Relaxed surfaces of Pd2Ge (P-62m)

Miller indices refer to the conventional cell with roughly a = 6.7 Å, c = 3.4 Å. A slab's termination, or an adsorbate's site, needn't be the most stable one. Unless it was free, the lattice is the bulk crystal's, which may come from another functional.

A (11-21) slab (12 Ge and 24 Pd atoms), relaxed in r2SCAN with the first 18 atoms held:
36
Lattice="7.5396 0 0 -1.3136 7.4243 0 0 0 22.7467" pbc="T T F"
Pd 0.85 1.013 9.641
Ge 2.456 2.929 9.559
Pd 4.851 3.384 10.123
Pd 2.487 5.366 10.123
Pd 5.254 6.265 10.076
Pd 3.617 0.778 10.51
Pd 0.136 3.697 10.51
Ge 6.226 1.431 10.769
Ge 0.324 6.38 10.769
Ge 4.094 4.882 11.978
Pd 2.487 2.966 12.06
Pd 0.665 0.794 12.495
Pd 6.488 5.337 12.542
Pd 4.124 7.319 12.542
Pd 5.254 2.73 12.929
Pd 1.773 5.649 12.929
Ge 3.275 0.908 13.188
Ge 0.324 3.383 13.188
Ge 0.734 0.875 7.134
Pd 5.416 6.458 7.326
Pd 3.096 1.394 7.727
Pd 0.834 3.291 7.727
Pd 3.611 4.306 7.772
Pd 5.973 1.602 8.225
Ge 6.173 4.278 8.181
Pd 0.537 6.161 8.225
Ge 3.137 6.824 8.181
Pd 4.028 4.804 14.522
Ge 5.635 6.72 14.666
Pd 7.006 1.729 14.883
Pd 2.205 2.629 14.895
Pd 0.482 7.2 14.883
Pd 4.586 0.115 15.205
Pd -0.686 4.536 15.205
Ge 4.754 2.602 15.441
Ge 1.734 5.135 15.441

A (11-21) slab (12 Ge and 24 Pd atoms), relaxed in r2SCAN with the first 18 atoms held:
36
Lattice="7.5396 0 0 -1.3136 7.4243 0 0 0 22.7467" pbc="T T F"
Ge 0.734 0.875 5.884
Pd 5.416 6.458 6.076
Pd 3.096 1.394 6.477
Pd 0.834 3.291 6.477
Pd 3.611 4.306 6.522
Ge 6.173 4.278 6.931
Ge 3.137 6.824 6.931
Pd 5.973 1.602 6.975
Pd 0.537 6.161 6.975
Ge 2.456 2.929 8.309
Pd 0.85 1.013 8.391
Pd 5.254 6.265 8.826
Pd 4.851 3.384 8.873
Pd 2.487 5.366 8.873
Pd 3.617 0.778 9.26
Pd 0.136 3.697 9.26
Ge 6.226 1.431 9.519
Ge 0.324 6.38 9.519
Ge 4.172 4.974 10.707
Pd 2.56 3.052 10.82
Pd 0.741 0.884 11.202
Pd 6.525 5.465 11.363
Pd 4.244 7.377 11.363
Pd 5.357 2.827 11.591
Pd 1.85 5.767 11.591
Ge 3.259 0.924 11.932
Ge 0.342 3.37 11.932
Pd 3.993 4.761 13.24
Pd 6.955 1.654 13.584
Pd 2.169 2.586 13.631
Ge 5.577 6.651 13.578
Pd 0.417 7.137 13.584
Pd 4.518 0.063 13.959
Pd -0.725 4.459 13.959
Ge 4.725 2.555 14.109
Ge 1.692 5.098 14.109

A (11-21) slab (12 Ge and 24 Pd atoms), relaxed in r2SCAN with the first 18 atoms held:
36
Lattice="7.5396 0 0 -1.3136 7.4243 0 0 0 22.7467" pbc="T T F"
Ge 4.754 2.602 6.055
Ge 1.734 5.135 6.055
Pd 4.586 0.115 6.291
Pd -0.686 4.536 6.291
Pd 7.006 1.729 6.614
Pd 2.205 2.629 6.602
Pd 0.482 7.2 6.614
Ge 5.635 6.72 6.83
Pd 4.028 4.804 6.975
Ge 3.275 0.908 8.309
Ge 0.324 3.383 8.309
Pd 5.254 2.73 8.567
Pd 1.773 5.649 8.567
Pd 0.665 0.794 9.002
Pd 6.488 5.337 8.955
Pd 4.124 7.319 8.955
Pd 2.487 2.966 9.436
Ge 4.094 4.882 9.519
Ge 6.174 1.37 10.758
Ge 0.274 6.319 10.758
Pd 3.555 0.725 10.966
Pd 0.094 3.627 10.966
Pd 4.833 3.35 11.373
Pd 2.457 5.342 11.373
Pd 5.225 6.231 11.372
Pd 0.804 0.959 11.86
Ge 2.418 2.883 11.943
Pd 5.927 1.566 13.289
Ge 6.128 4.222 13.337
Pd 0.51 6.109 13.289
Ge 3.09 6.77 13.337
Pd 3.567 4.254 13.725
Pd 3.057 1.346 13.768
Pd 0.793 3.244 13.768
Pd 5.379 6.414 14.134
Ge 0.695 0.829 14.368

A (11-21) slab with H added as an adsorbate (12 Ge, 1 H and 24 Pd atoms), relaxed in r2SCAN with the first 18 atoms held:
37
Lattice="7.5396 0 0 -1.3136 7.4243 0 0 0 22.7467" pbc="T T F"
Ge 0.734 0.875 5.884
Pd 5.416 6.458 6.076
Pd 3.096 1.394 6.477
Pd 0.834 3.291 6.477
Pd 3.611 4.306 6.522
Ge 6.173 4.278 6.931
Ge 3.137 6.824 6.931
Pd 5.973 1.602 6.975
Pd 0.537 6.161 6.975
Ge 2.456 2.929 8.309
Pd 0.85 1.013 8.391
Pd 5.254 6.265 8.826
Pd 4.851 3.384 8.873
Pd 2.487 5.366 8.873
Pd 3.617 0.778 9.26
Pd 0.136 3.697 9.26
Ge 6.226 1.431 9.519
Ge 0.324 6.38 9.519
Ge 4.171 4.974 10.692
Pd 2.565 3.059 10.851
Pd 0.722 0.858 11.181
Pd 6.52 5.451 11.372
Pd 4.231 7.371 11.372
Pd 5.391 2.803 11.604
Pd 1.82 5.797 11.604
Ge 3.241 0.928 11.935
Ge 0.35 3.354 11.933
Pd 3.967 4.731 13.207
Ge 5.554 6.623 13.527
Pd 7.005 1.642 13.648
Pd 2.198 2.613 13.74
Pd 0.396 7.181 13.65
Pd 4.521 0.074 13.954
Pd -0.717 4.465 13.954
Ge 4.767 2.569 14.113
Ge 1.698 5.139 14.113
H 1.125 1.347 14.442

A (11-21) slab with H added as an adsorbate (12 Ge, 1 H and 24 Pd atoms), relaxed in r2SCAN with the first 18 atoms held:
37
Lattice="7.5396 0 0 -1.3136 7.4243 0 0 0 22.7467" pbc="T T F"
Ge 4.754 2.602 6.055
Ge 1.734 5.135 6.055
Pd 4.586 0.115 6.291
Pd -0.686 4.536 6.291
Pd 7.006 1.729 6.614
Pd 2.205 2.629 6.602
Pd 0.482 7.2 6.614
Ge 5.635 6.72 6.83
Pd 4.028 4.804 6.975
Ge 3.275 0.908 8.309
Ge 0.324 3.383 8.309
Pd 5.254 2.73 8.567
Pd 1.773 5.649 8.567
Pd 0.665 0.794 9.002
Pd 6.488 5.337 8.955
Pd 4.124 7.319 8.955
Pd 2.487 2.966 9.436
Ge 4.094 4.882 9.519
Ge 6.194 1.395 10.744
Ge 0.295 6.342 10.744
Pd 3.614 0.755 11.053
Pd 0.113 3.69 11.053
Pd 4.851 3.381 11.368
Pd 2.484 5.366 11.368
Pd 5.247 6.257 11.355
Pd 0.829 0.989 11.84
Ge 2.436 2.905 11.945
Pd 5.957 1.575 13.284
Ge 6.19 4.218 13.316
Pd 0.513 6.141 13.284
Ge 3.075 6.831 13.316
Pd 3.548 4.231 13.775
Pd 3.041 1.405 13.876
Pd 0.854 3.239 13.876
Pd 5.342 6.37 14.108
Ge 0.651 0.777 14.34
H 2.565 3.059 14.717

A (11-21) slab with S added as an adsorbate (12 Ge, 24 Pd and 1 S atoms), relaxed in r2SCAN with the first 18 atoms held:
37
Lattice="7.5396 0 0 -1.3136 7.4243 0 0 0 22.7467" pbc="T T F"
Ge 4.754 2.602 6.055
Ge 1.734 5.135 6.055
Pd 4.586 0.115 6.291
Pd -0.686 4.536 6.291
Pd 7.006 1.729 6.614
Pd 2.205 2.629 6.602
Pd 0.482 7.2 6.614
Ge 5.635 6.72 6.83
Pd 4.028 4.804 6.975
Ge 3.275 0.908 8.309
Ge 0.324 3.383 8.309
Pd 5.254 2.73 8.567
Pd 1.773 5.649 8.567
Pd 0.665 0.794 9.002
Pd 6.488 5.337 8.955
Pd 4.124 7.319 8.955
Pd 2.487 2.966 9.436
Ge 4.094 4.882 9.519
Ge 0.275 6.329 10.745
Ge 6.171 1.359 10.782
Pd 3.512 0.719 10.948
Pd 0.085 3.566 10.937
Pd 2.444 5.314 11.35
Pd 4.834 3.346 11.408
Pd 5.189 6.238 11.381
Pd 0.799 0.943 11.897
Ge 2.393 2.873 11.917
Ge 6.29 4.359 13.205
Ge 3.176 6.827 13.224
Pd 6.053 1.674 13.422
Pd 0.665 6.207 13.366
Pd 3.51 4.348 13.738
Pd 3.196 1.435 13.837
Pd 0.866 3.292 13.793
Pd 5.44 6.428 14.121
Ge 0.815 0.826 14.392
S 4.693 2.84 15.045

A (11-21) slab with S added as an adsorbate (12 Ge, 24 Pd and 1 S atoms), relaxed in r2SCAN with the first 18 atoms held:
37
Lattice="7.5396 0 0 -1.3136 7.4243 0 0 0 22.7467" pbc="T T F"
Ge 0.734 0.875 5.884
Pd 5.416 6.458 6.076
Pd 3.096 1.394 6.477
Pd 0.834 3.291 6.477
Pd 3.611 4.306 6.522
Ge 6.173 4.278 6.931
Ge 3.137 6.824 6.931
Pd 5.973 1.602 6.975
Pd 0.537 6.161 6.975
Ge 2.456 2.929 8.309
Pd 0.85 1.013 8.391
Pd 5.254 6.265 8.826
Pd 4.851 3.384 8.873
Pd 2.487 5.366 8.873
Pd 3.617 0.778 9.26
Pd 0.136 3.697 9.26
Ge 6.226 1.431 9.519
Ge 0.324 6.38 9.519
Ge 4.145 4.921 10.699
Pd 2.527 3.019 10.88
Pd 0.662 0.827 11.277
Pd 6.491 5.426 11.324
Pd 4.185 7.328 11.304
Pd 1.775 5.739 11.62
Pd 5.351 2.762 11.683
Ge 3.215 0.859 11.853
Ge 0.297 3.371 11.887
Pd 3.986 4.904 13.225
Ge 5.613 6.809 13.382
Pd 0.565 7.171 13.738
Pd 7.137 1.834 13.77
Pd 2.416 2.583 13.819
Pd 4.628 0.391 13.883
Pd -0.782 4.631 13.966
Ge 1.684 5.017 14.088
Ge 4.913 2.829 14.233
S 1.256 1.302 15.38
